Relaxed surfaces of Ta2O9RbBaNb3 (P4mm)

Miller indices refer to the conventional cell with roughly a = 4.1 Å, c = 24.6 Å. A slab's termination, or an adsorbate's site, needn't be the most stable one. Unless it was free, the lattice is the bulk crystal's, which may come from another functional.

A (001) slab (2 Ba, 6 Nb, 18 O, 2 Rb and 4 Ta atoms), relaxed in r2SCAN with the first 16 atoms held:
32
Lattice="4.1422 0 0 0 4.1422 0 0 0 38.4733" pbc="T T F"
Rb 2.071 2.071 6.469
O 0 0 6.779
Ta 0 0 8.609
O 2.071 0 8.762
O 0 2.071 8.762
O 0 0 10.707
Ba 2.071 2.071 10.738
O 2.071 0 12.719
O 0 2.071 12.719
Ta 0 0 12.864
Nb 2.071 0 14.849
Nb 0 2.071 14.849
O 2.071 2.071 14.95
Nb 0 0 17.002
O 2.071 0 16.988
O 0 2.071 16.988
O 2.071 2.071 19.049
Nb 2.071 0 19.13
Nb 0 2.071 19.13
Nb 0 0 21.105
O 2.071 0 21.233
O 0 2.071 21.233
Ba 2.071 2.071 23.202
O 0 0 23.307
Ta 0 0 25.239
O 2.071 0 25.23
O 0 2.071 25.23
O 0 0 27.337
Rb 2.071 2.071 27.333
Ta 0 0 29.192
O 2.071 0 29.371
O 0 2.071 29.371

A (001) slab (2 Ba, 6 Nb, 18 O, 2 Rb and 4 Ta atoms), relaxed in r2SCAN with the first 16 atoms held:
32
Lattice="4.1422 0 0 0 4.1422 0 0 0 38.4733" pbc="T T F"
O 2.071 0 6.603
O 0 2.071 6.603
Ta 0 0 6.77
O 0 0 8.638
Rb 2.071 2.071 8.639
Ta 0 0 10.703
O 2.071 0 10.77
O 0 2.071 10.77
O 0 0 12.667
Ba 2.071 2.071 12.756
O 2.071 0 14.741
O 0 2.071 14.741
Nb 0 0 14.861
Nb 2.071 0 16.841
Nb 0 2.071 16.841
O 2.071 2.071 16.935
Nb 0 0 18.969
O 2.071 0 18.985
O 0 2.071 18.985
O 2.071 2.071 21.035
Nb 2.071 0 21.132
Nb 0 2.071 21.132
Ta 0 0 23.151
O 2.071 0 23.255
O 0 2.071 23.255
O 0 0 25.244
Ba 2.071 2.071 25.298
O 2.071 0 27.213
O 0 2.071 27.213
Ta 0 0 27.369
O 0 0 29.198
Rb 2.071 2.071 29.51

A (001) slab with H added as an adsorbate (8 Ba, 1 H, 24 Nb, 72 O, 8 Rb and 16 Ta atoms), relaxed in r2SCAN with the first 64 atoms held:
129
Lattice="8.2843 0 0 0 8.2843 0 0 0 38.4733" pbc="T T F"
Rb 2.071 2.071 6.469
Rb 6.213 2.071 6.469
Rb 2.071 6.213 6.469
Rb 6.213 6.213 6.469
O 0 0 6.779
O 4.142 0 6.779
O 0 4.142 6.779
O 4.142 4.142 6.779
Ta 0 0 8.609
Ta 4.142 0 8.609
Ta 0 4.142 8.609
Ta 4.142 4.142 8.609
O 2.071 0 8.762
O 6.213 0 8.762
O 0 2.071 8.762
O 4.142 2.071 8.762
O 2.071 4.142 8.762
O 6.213 4.142 8.762
O 0 6.213 8.762
O 4.142 6.213 8.762
O 0 0 10.707
O 4.142 0 10.707
Ba 2.071 2.071 10.738
Ba 6.213 2.071 10.738
O 0 4.142 10.707
O 4.142 4.142 10.707
Ba 2.071 6.213 10.738
Ba 6.213 6.213 10.738
O 2.071 0 12.719
O 6.213 0 12.719
O 0 2.071 12.719
O 4.142 2.071 12.719
O 2.071 4.142 12.719
O 6.213 4.142 12.719
O 0 6.213 12.719
O 4.142 6.213 12.719
Ta 0 0 12.864
Ta 4.142 0 12.864
Ta 0 4.142 12.864
Ta 4.142 4.142 12.864
Nb 2.071 0 14.849
Nb 6.213 0 14.849
Nb 0 2.071 14.849
Nb 4.142 2.071 14.849
Nb 2.071 4.142 14.849
Nb 6.213 4.142 14.849
Nb 0 6.213 14.849
Nb 4.142 6.213 14.849
O 2.071 2.071 14.95
O 6.213 2.071 14.95
O 2.071 6.213 14.95
O 6.213 6.213 14.95
Nb 0 0 17.002
O 2.071 0 16.988
Nb 4.142 0 17.002
O 6.213 0 16.988
O 0 2.071 16.988
O 4.142 2.071 16.988
Nb 0 4.142 17.002
O 2.071 4.142 16.988
Nb 4.142 4.142 17.002
O 6.213 4.142 16.988
O 0 6.213 16.988
O 4.142 6.213 16.988
O 2.071 2.071 19.05
O 6.213 2.071 19.049
O 2.071 6.213 19.049
O 6.213 6.213 19.05
Nb 2.069 0 19.13
Nb 6.214 0 19.13
Nb 0 2.069 19.13
Nb 4.142 2.071 19.128
Nb 2.071 4.142 19.128
Nb 6.213 4.142 19.128
Nb 0 6.214 19.13
Nb 4.142 6.213 19.128
Nb 0 0 21.109
Nb 4.143 -0.001 21.098
Nb -0.001 4.143 21.098
Nb 4.141 4.141 21.1
O 2.071 0 21.235
O 6.214 0 21.235
O 0 2.071 21.235
O 4.142 2.07 21.232
O 2.07 4.142 21.232
O 6.213 4.142 21.232
O 0 6.214 21.235
O 4.142 6.213 21.232
Ba 2.061 2.061 23.199
Ba 6.222 2.06 23.2
Ba 2.06 6.222 23.2
Ba 6.22 6.22 23.199
O 0.002 0.002 23.343
O 4.139 4.139 23.297
O 8.283 4.146 23.302
O 4.146 8.283 23.302
Ta 4.137 0 25.22
O 4.138 2.068 25.214
O 8.281 2.083 25.227
Ta 0 4.137 25.22
O 2.068 4.138 25.214
Ta 4.137 4.137 25.216
O 6.208 4.137 25.214
O 4.137 6.208 25.214
O 8.282 6.208 25.234
O 2.083 8.281 25.227
O 6.208 8.282 25.234
Ta 8.282 8.282 25.302
O 0.024 0.024 27.325
Rb 2.044 2.044 27.306
Rb 6.22 2.055 27.308
O 4.133 4.133 27.313
O 8.28 4.155 27.307
Rb 2.055 6.22 27.308
Rb 6.198 6.198 27.264
O 4.155 8.28 27.307
Ta 4.022 0.095 29.167
Ta 0.095 4.022 29.167
Ta 4.23 4.23 29.169
O 8.219 2.203 29.325
Ta 8.064 8.064 29.337
O 2.203 8.219 29.325
O 4.132 1.988 29.361
O 1.988 4.132 29.361
O 6.106 4.13 29.36
O 4.13 6.106 29.36
O 8.213 6.21 29.423
O 6.21 8.213 29.423
H 0.201 0.201 31.015

A (001) slab with S added as an adsorbate (8 Ba, 24 Nb, 72 O, 8 Rb, 1 S and 16 Ta atoms), relaxed in r2SCAN with the first 64 atoms held:
129
Lattice="8.2843 0 0 0 8.2843 0 0 0 38.4733" pbc="T T F"
Rb 2.071 2.071 6.469
Rb 6.213 2.071 6.469
Rb 2.071 6.213 6.469
Rb 6.213 6.213 6.469
O 0 0 6.779
O 4.142 0 6.779
O 0 4.142 6.779
O 4.142 4.142 6.779
Ta 0 0 8.609
Ta 4.142 0 8.609
Ta 0 4.142 8.609
Ta 4.142 4.142 8.609
O 2.071 0 8.762
O 6.213 0 8.762
O 0 2.071 8.762
O 4.142 2.071 8.762
O 2.071 4.142 8.762
O 6.213 4.142 8.762
O 0 6.213 8.762
O 4.142 6.213 8.762
O 0 0 10.707
O 4.142 0 10.707
Ba 2.071 2.071 10.738
Ba 6.213 2.071 10.738
O 0 4.142 10.707
O 4.142 4.142 10.707
Ba 2.071 6.213 10.738
Ba 6.213 6.213 10.738
O 2.071 0 12.719
O 6.213 0 12.719
O 0 2.071 12.719
O 4.142 2.071 12.719
O 2.071 4.142 12.719
O 6.213 4.142 12.719
O 0 6.213 12.719
O 4.142 6.213 12.719
Ta 0 0 12.864
Ta 4.142 0 12.864
Ta 0 4.142 12.864
Ta 4.142 4.142 12.864
Nb 2.071 0 14.849
Nb 6.213 0 14.849
Nb 0 2.071 14.849
Nb 4.142 2.071 14.849
Nb 2.071 4.142 14.849
Nb 6.213 4.142 14.849
Nb 0 6.213 14.849
Nb 4.142 6.213 14.849
O 2.071 2.071 14.95
O 6.213 2.071 14.95
O 2.071 6.213 14.95
O 6.213 6.213 14.95
Nb 0 0 17.002
O 2.071 0 16.988
Nb 4.142 0 17.002
O 6.213 0 16.988
O 0 2.071 16.988
O 4.142 2.071 16.988
Nb 0 4.142 17.002
O 2.071 4.142 16.988
Nb 4.142 4.142 17.002
O 6.213 4.142 16.988
O 0 6.213 16.988
O 4.142 6.213 16.988
O 2.069 2.071 19.048
O 6.212 2.071 19.048
O 2.069 6.213 19.048
O 6.212 6.213 19.048
Nb 2.069 0 19.134
Nb 6.213 0 19.134
Nb 4.141 2.071 19.13
Nb 8.283 2.07 19.133
Nb 2.07 4.142 19.13
Nb 6.212 4.142 19.13
Nb 4.141 6.213 19.13
Nb 8.283 6.215 19.133
Nb 4.14 0 21.104
Nb 8.282 0 21.111
Nb 4.139 4.142 21.115
Nb 8.281 4.142 21.103
O 2.07 0 21.234
O 6.21 0 21.234
O 4.14 2.071 21.231
O 8.282 2.072 21.233
O 2.068 4.142 21.231
O 6.211 4.142 21.231
O 4.14 6.214 21.231
O 8.282 6.212 21.233
Ba 2.091 2.094 23.223
Ba 6.184 2.094 23.222
Ba 2.091 6.19 23.223
Ba 6.184 6.19 23.222
O 4.135 0 23.317
O 8.281 0 23.317
O 4.133 4.142 23.292
O 8.279 4.142 23.311
Ta 0 0 25.23
O 2.063 0 25.232
Ta 4.139 0 25.242
O 6.207 0 25.223
O 4.134 2.051 25.206
O 8.281 2.07 25.223
O 2.042 4.142 25.209
O 6.227 4.142 25.204
Ta 8.279 4.142 25.233
O 4.134 6.233 25.206
O 8.281 6.214 25.223
Ta 4.131 4.142 25.346
O 4.123 4.142 27.206
O 4.145 0 27.314
O 8.267 0 27.3
O 8.257 4.142 27.31
Rb 2.129 2.12 27.395
Rb 6.161 2.125 27.351
Rb 2.129 6.164 27.395
Rb 6.161 6.16 27.351
Ta 0.057 0 29.157
Ta 4.268 0 29.198
Ta 0.013 4.142 29.184
O 8.194 2.049 29.335
O 8.194 6.236 29.335
O 1.898 0 29.371
O 6.135 0 29.363
O 4.11 1.968 29.416
O 1.844 4.142 29.412
O 6.18 4.142 29.429
O 4.11 6.316 29.416
Ta 4.276 4.142 29.706
S 4.129 4.142 31.856

A (001) slab (8 Ba, 24 Nb, 72 O, 8 Rb and 16 Ta atoms), relaxed in r2SCAN with the first 64 atoms held:
128
Lattice="8.2843 0 0 0 8.2843 0 0 0 38.4733" pbc="T T F"
Rb 2.071 2.071 6.469
Rb 6.213 2.071 6.469
Rb 2.071 6.213 6.469
Rb 6.213 6.213 6.469
O 0 0 6.779
O 4.142 0 6.779
O 0 4.142 6.779
O 4.142 4.142 6.779
Ta 0 0 8.609
Ta 4.142 0 8.609
Ta 0 4.142 8.609
Ta 4.142 4.142 8.609
O 2.071 0 8.762
O 6.213 0 8.762
O 0 2.071 8.762
O 4.142 2.071 8.762
O 2.071 4.142 8.762
O 6.213 4.142 8.762
O 0 6.213 8.762
O 4.142 6.213 8.762
O 0 0 10.707
O 4.142 0 10.707
Ba 2.071 2.071 10.738
Ba 6.213 2.071 10.738
O 0 4.142 10.707
O 4.142 4.142 10.707
Ba 2.071 6.213 10.738
Ba 6.213 6.213 10.738
O 2.071 0 12.719
O 6.213 0 12.719
O 0 2.071 12.719
O 4.142 2.071 12.719
O 2.071 4.142 12.719
O 6.213 4.142 12.719
O 0 6.213 12.719
O 4.142 6.213 12.719
Ta 0 0 12.864
Ta 4.142 0 12.864
Ta 0 4.142 12.864
Ta 4.142 4.142 12.864
Nb 2.071 0 14.849
Nb 6.213 0 14.849
Nb 0 2.071 14.849
Nb 4.142 2.071 14.849
Nb 2.071 4.142 14.849
Nb 6.213 4.142 14.849
Nb 0 6.213 14.849
Nb 4.142 6.213 14.849
O 2.071 2.071 14.95
O 6.213 2.071 14.95
O 2.071 6.213 14.95
O 6.213 6.213 14.95
Nb 0 0 17.002
O 2.071 0 16.988
Nb 4.142 0 17.002
O 6.213 0 16.988
O 0 2.071 16.988
O 4.142 2.071 16.988
Nb 0 4.142 17.002
O 2.071 4.142 16.988
Nb 4.142 4.142 17.002
O 6.213 4.142 16.988
O 0 6.213 16.988
O 4.142 6.213 16.988
O 2.071 2.071 19.049
O 6.213 2.071 19.049
O 2.071 6.213 19.049
O 6.213 6.213 19.049
Nb 2.072 0 19.13
Nb 6.213 0 19.13
Nb 0 2.071 19.13
Nb 4.142 2.071 19.13
Nb 2.072 4.142 19.13
Nb 6.213 4.142 19.13
Nb 0 6.213 19.13
Nb 4.142 6.213 19.13
Nb 0.001 0 21.103
Nb 4.143 0 21.104
Nb 0 4.142 21.104
Nb 4.142 4.142 21.104
O 2.072 0 21.235
O 6.214 0 21.235
O 0.001 2.071 21.234
O 4.143 2.071 21.235
O 2.071 4.142 21.235
O 6.214 4.142 21.235
O 0.001 6.213 21.234
O 4.143 6.213 21.235
Ba 2.073 2.072 23.203
Ba 6.215 2.071 23.202
Ba 2.073 6.213 23.203
Ba 6.215 6.213 23.202
O -0.001 0 23.307
O 4.142 0 23.307
O 4.14 4.142 23.307
O 8.282 4.142 23.307
Ta 0.006 0 25.237
O 2.07 0 25.234
Ta 4.148 0 25.238
O 6.213 0 25.235
O 0.003 2.071 25.228
O 4.145 2.071 25.229
Ta 0.007 4.142 25.238
O 2.07 4.142 25.235
Ta 4.149 4.142 25.239
O 6.212 4.142 25.235
O 0.003 6.213 25.228
O 4.145 6.213 25.229
O 4.13 0 27.339
O 8.274 0 27.339
Rb 2.081 2.071 27.309
Rb 6.224 2.07 27.309
O 4.129 4.142 27.339
O 8.271 4.142 27.34
Rb 2.081 6.213 27.309
Rb 6.224 6.214 27.309
Ta 0.07 0 29.197
Ta 4.209 0 29.198
Ta 0.067 4.142 29.198
Ta 4.21 4.142 29.198
O 1.95 0 29.398
O 6.089 0 29.397
O 4.08 2.072 29.373
O 8.222 2.069 29.373
O 1.946 4.142 29.399
O 6.091 4.142 29.397
O 4.08 6.212 29.373
O 8.222 6.215 29.373

A (001) slab with S added as an adsorbate (8 Ba, 24 Nb, 72 O, 8 Rb, 1 S and 16 Ta atoms), relaxed in r2SCAN with the first 64 atoms held:
129
Lattice="8.2843 0 0 0 8.2843 0 0 0 38.4733" pbc="T T F"
Rb 2.071 2.071 6.469
Rb 6.213 2.071 6.469
Rb 2.071 6.213 6.469
Rb 6.213 6.213 6.469
O 0 0 6.779
O 4.142 0 6.779
O 0 4.142 6.779
O 4.142 4.142 6.779
Ta 0 0 8.609
Ta 4.142 0 8.609
Ta 0 4.142 8.609
Ta 4.142 4.142 8.609
O 2.071 0 8.762
O 6.213 0 8.762
O 0 2.071 8.762
O 4.142 2.071 8.762
O 2.071 4.142 8.762
O 6.213 4.142 8.762
O 0 6.213 8.762
O 4.142 6.213 8.762
O 0 0 10.707
O 4.142 0 10.707
Ba 2.071 2.071 10.738
Ba 6.213 2.071 10.738
O 0 4.142 10.707
O 4.142 4.142 10.707
Ba 2.071 6.213 10.738
Ba 6.213 6.213 10.738
O 2.071 0 12.719
O 6.213 0 12.719
O 0 2.071 12.719
O 4.142 2.071 12.719
O 2.071 4.142 12.719
O 6.213 4.142 12.719
O 0 6.213 12.719
O 4.142 6.213 12.719
Ta 0 0 12.864
Ta 4.142 0 12.864
Ta 0 4.142 12.864
Ta 4.142 4.142 12.864
Nb 2.071 0 14.849
Nb 6.213 0 14.849
Nb 0 2.071 14.849
Nb 4.142 2.071 14.849
Nb 2.071 4.142 14.849
Nb 6.213 4.142 14.849
Nb 0 6.213 14.849
Nb 4.142 6.213 14.849
O 2.071 2.071 14.95
O 6.213 2.071 14.95
O 2.071 6.213 14.95
O 6.213 6.213 14.95
Nb 0 0 17.002
O 2.071 0 16.988
Nb 4.142 0 17.002
O 6.213 0 16.988
O 0 2.071 16.988
O 4.142 2.071 16.988
Nb 0 4.142 17.002
O 2.071 4.142 16.988
Nb 4.142 4.142 17.002
O 6.213 4.142 16.988
O 0 6.213 16.988
O 4.142 6.213 16.988
O 2.071 2.071 19.048
O 6.213 2.071 19.048
O 2.071 6.213 19.048
O 6.213 6.213 19.048
Nb 2.071 0 19.13
Nb 6.213 0 19.13
Nb 0 2.071 19.13
Nb 4.142 2.072 19.133
Nb 2.072 4.142 19.133
Nb 6.212 4.142 19.133
Nb 0 6.213 19.13
Nb 4.142 6.212 19.133
Nb 0 0 21.115
Nb 4.142 0.001 21.103
Nb 0.001 4.142 21.103
Nb 4.143 4.143 21.11
O 2.071 0 21.231
O 6.212 0 21.231
O 0 2.071 21.231
O 4.143 2.071 21.234
O 2.071 4.143 21.234
O 6.215 4.142 21.234
O 0 6.212 21.231
O 4.142 6.215 21.234
Ba 2.047 2.047 23.22
Ba 6.238 2.048 23.221
Ba 2.048 6.238 23.221
Ba 6.237 6.237 23.22
O 4.139 0.004 23.313
O 0.004 4.139 23.313
O 4.147 4.147 23.317
O 8.282 8.282 23.294
O 2.088 0.001 25.208
Ta 4.145 0 25.237
O 6.191 0.001 25.205
O 0.001 2.088 25.208
O 4.142 2.077 25.223
Ta 0 4.145 25.237
O 2.077 4.142 25.223
Ta 4.139 4.139 25.229
O 6.217 4.142 25.226
O 0.001 6.191 25.205
O 4.142 6.217 25.226
Ta 0.002 0.002 25.347
O 8.276 8.276 27.21
O 4.143 0.016 27.307
O 0.016 4.143 27.307
O 4.142 4.142 27.298
Rb 6.256 6.256 27.346
Rb 2.008 2.008 27.364
Rb 6.276 2.027 27.374
Rb 2.027 6.276 27.374
Ta 4.076 0.128 29.189
Ta 0.128 4.076 29.189
Ta 4.239 4.239 29.157
O 4.137 2.012 29.358
O 8.234 2.239 29.407
O 2.012 4.137 29.358
O 6.091 4.129 29.355
O 4.129 6.091 29.355
O 8.219 6.155 29.44
O 2.239 8.234 29.407
O 6.155 8.219 29.44
Ta 8.083 8.083 29.715
S 8.244 8.244 31.862

A (001) slab (8 Ba, 24 Nb, 72 O, 8 Rb and 16 Ta atoms), relaxed in r2SCAN with the first 64 atoms held:
128
Lattice="8.2843 0 0 0 8.2843 0 0 0 38.4733" pbc="T T F"
Rb 2.071 2.071 6.469
Rb 6.213 2.071 6.469
Rb 2.071 6.213 6.469
Rb 6.213 6.213 6.469
O 0 0 6.779
O 4.142 0 6.779
O 0 4.142 6.779
O 4.142 4.142 6.779
Ta 0 0 8.609
Ta 4.142 0 8.609
Ta 0 4.142 8.609
Ta 4.142 4.142 8.609
O 2.071 0 8.762
O 6.213 0 8.762
O 0 2.071 8.762
O 4.142 2.071 8.762
O 2.071 4.142 8.762
O 6.213 4.142 8.762
O 0 6.213 8.762
O 4.142 6.213 8.762
O 0 0 10.707
O 4.142 0 10.707
Ba 2.071 2.071 10.738
Ba 6.213 2.071 10.738
O 0 4.142 10.707
O 4.142 4.142 10.707
Ba 2.071 6.213 10.738
Ba 6.213 6.213 10.738
O 2.071 0 12.719
O 6.213 0 12.719
O 0 2.071 12.719
O 4.142 2.071 12.719
O 2.071 4.142 12.719
O 6.213 4.142 12.719
O 0 6.213 12.719
O 4.142 6.213 12.719
Ta 0 0 12.864
Ta 4.142 0 12.864
Ta 0 4.142 12.864
Ta 4.142 4.142 12.864
Nb 2.071 0 14.849
Nb 6.213 0 14.849
Nb 0 2.071 14.849
Nb 4.142 2.071 14.849
Nb 2.071 4.142 14.849
Nb 6.213 4.142 14.849
Nb 0 6.213 14.849
Nb 4.142 6.213 14.849
O 2.071 2.071 14.95
O 6.213 2.071 14.95
O 2.071 6.213 14.95
O 6.213 6.213 14.95
Nb 0 0 17.002
O 2.071 0 16.988
Nb 4.142 0 17.002
O 6.213 0 16.988
O 0 2.071 16.988
O 4.142 2.071 16.988
Nb 0 4.142 17.002
O 2.071 4.142 16.988
Nb 4.142 4.142 17.002
O 6.213 4.142 16.988
O 0 6.213 16.988
O 4.142 6.213 16.988
O 6.213 6.213 19.05
Nb 2.071 0 19.129
Nb 6.213 0 19.129
Nb 0 2.071 19.129
O 2.071 2.071 19.051
Nb 4.142 2.071 19.129
O 6.213 2.071 19.05
Nb 2.071 4.142 19.129
Nb 6.213 4.142 19.13
Nb 0 6.213 19.129
O 2.071 6.213 19.05
Nb 4.142 6.213 19.13
Nb 0 0 21.103
Nb 4.142 0 21.103
Nb 0 4.142 21.103
Nb 4.142 4.142 21.103
O 2.071 0 21.234
O 6.213 0 21.234
O 0 2.071 21.234
O 4.142 2.071 21.234
O 2.071 4.142 21.234
O 6.213 4.142 21.234
O 0 6.213 21.234
O 4.142 6.213 21.234
Ba 2.069 2.069 23.201
Ba 6.213 2.07 23.2
Ba 2.07 6.213 23.2
Ba 6.213 6.213 23.2
O -0.001 -0.001 23.307
O 4.141 0 23.308
O 0 4.141 23.308
O 4.142 4.142 23.309
Ta 4.138 0.001 25.238
O 6.212 0 25.23
O 4.142 2.07 25.233
O 8.282 2.07 25.231
Ta 0.001 4.138 25.238
O 2.07 4.142 25.233
Ta 4.143 4.143 25.238
O 6.212 4.14 25.232
O 0 6.212 25.23
O 4.14 6.212 25.232
O 2.07 8.282 25.231
Ta 8.28 8.28 25.239
Rb 2.068 2.068 27.293
Rb 6.212 2.068 27.311
O 4.141 4.141 27.34
O 8.283 4.139 27.338
Rb 2.068 6.212 27.311
Rb 6.212 6.212 27.293
O 4.139 8.283 27.338
O 8.281 8.281 27.336
Ta 4.032 0.105 29.199
Ta 0.105 4.032 29.199
Ta 4.247 4.247 29.2
Ta 8.174 8.174 29.198
O 4.142 1.999 29.391
O 8.28 2.138 29.385
O 1.999 4.142 29.391
O 6.139 4.137 29.391
O 4.137 6.139 29.391
O 8.283 6.28 29.386
O 2.138 8.28 29.385
O 6.28 8.283 29.386
